Relaxed crystal structures

Ag2Te (P21/c), relaxed in PBE:
{"group": "P2_1/c", "cell": {"a": 8.02, "b": 4.53, "c": 9.135, "beta": 121.97}, "sites": [["Ag", "4e", 0.0331, 0.1219, 0.1583], ["Ag", "4e", 0.3345, 0.6427, 0.3458], ["Te", "4e", 0.2731, 0.1459, 0.5309]]}

Ag2Te (Fm-3m), relaxed in PBE:
{"group": "Fm-3m", "cell": {"a": 6.737}, "sites": [["Te", "4a", 0, 0, 0], ["Ag", "8c", 0.25, 0.25, 0.25]]}

Ag2Te (Pn-3m), relaxed in PBE:
{"group": "Pn-3m", "origin": 1, "cell": {"a": 6.096}, "sites": [["Te", "2a", 0, 0, 0], ["Ag", "4b", 0.25, 0.25, 0.25]]}

Ag2Te (Im-3m), relaxed in PBE:
{"group": "Im-3m", "cell": {"a": 14.902}, "sites": [["Te", "12d", 0.25, 0, 0.5], ["Ag", "24h", 0, 0.3649, 0.3649]]}

Ag2Te (I4132), relaxed in PBE:
{"group": "I4_132", "cell": {"a": 17.042}, "sites": [["Te", "12c", 0.125, 0, 0.25], ["Ag", "24h", 0.125, 0.2065, 0.0435]]}

Ag2Te (P63/m), relaxed in PBE:
{"group": "P6_3/m", "cell": {"a": 11.47, "c": 8.358}, "sites": [["Te", "6h", 0.6662, 0.0581, 0.25], ["Ag", "6h", 0.5168, 0.1866, 0.25], ["Ag", "6g", 0.5, 0, 0]]}

Ag2Te (Pm-3m), relaxed in PBE:
{"group": "Pm-3m", "cell": {"a": 12.074}, "sites": [["Ag", "1a", 0, 0, 0], ["Ag", "8g", 0.1338, 0.1338, 0.1338], ["Ag", "3d", 0.5, 0, 0], ["Te", "6e", 0.2806, 0, 0]]}

Ag2Te (P21/m), relaxed in PBE:
{"group": "P2_1/m", "cell": {"a": 12.205, "b": 8.502, "c": 9.487, "beta": 106.26}, "sites": [["Te", "2e", 0.8673, 0.25, -0.02], ["Te", "2e", 0.483, 0.25, 0.1649], ["Te", "2e", 0.8928, 0.25, 0.5673], ["Ag", "2e", 0.6722, 0.25, 0.0597], ["Ag", "2e", 0.9033, 0.25, 0.277], ["Ag", "2e", 0.6877, 0.25, 0.3685], ["Ag", "2a", 0, 0, 0], ["Ag", "2b", 0.5, 0, 0], ["Ag", "2c", 0, 0, 0.5]]}

Ag2Te (P-3m1), relaxed in PBE:
{"group": "P-3m1", "cell": {"a": 8.505, "c": 17.736}, "sites": [["Te", "2d", "1/3", "2/3", 0.9383], ["Te", "2d", "1/3", "2/3", 0.2419], ["Te", "2c", 0, 0, 0.3511], ["Ag", "3e", 0.5, 0, 0], ["Ag", "2d", "1/3", "2/3", 0.0918], ["Ag", "6i", 0.1668, 0.8332, 0.2968], ["Ag", "1b", 0, 0, 0.5]]}

Ag2Te (P21/m), relaxed in PBE:
{"group": "P2_1/m", "cell": {"a": 11.32, "b": 8.555, "c": 11.7, "beta": 103.03}, "sites": [["Te", "2e", 0.952, 0.25, 0.8648], ["Te", "2e", 0.4882, 0.25, 0.8653], ["Te", "2e", 0.1364, 0.25, 0.4777], ["Ag", "2e", 0.7143, 0.25, 0.8402], ["Ag", "2e", 0.045, 0.25, 0.675], ["Ag", "2e", 0.3066, 0.25, 0.6771], ["Ag", "2a", 0, 0, 0], ["Ag", "2b", 0.5, 0, 0], ["Ag", "2c", 0, 0, 0.5]]}

Ag2Te (R3), relaxed in PBE:
{"group": "R3", "cell": {"a": 16.289, "c": 9.869}, "sites": [["Te", "3a", 0, 0, 0], ["Te", "3a", 0, 0, 0.5532], ["Te", "9b", 0.1736, 0.2981, 0.323], ["Ag", "3a", 0, 0, 0.2832], ["Ag", "9b", 0.1129, 0.1677, 0.1252], ["Ag", "9b", 0.1835, 0.1036, 0.6019], ["Ag", "9b", 0.3052, 0.2783, 0.4592]]}

Ag2Te (P63/mmc), relaxed in PBE:
{"group": "P6_3/mmc", "cell": {"a": 8.627, "c": 14.094}, "sites": [["Te", "4f", "1/3", "2/3", 0.0625], ["Ag", "2c", "1/3", "2/3", 0.25], ["Ag", "6g", 0.5, 0, 0]]}
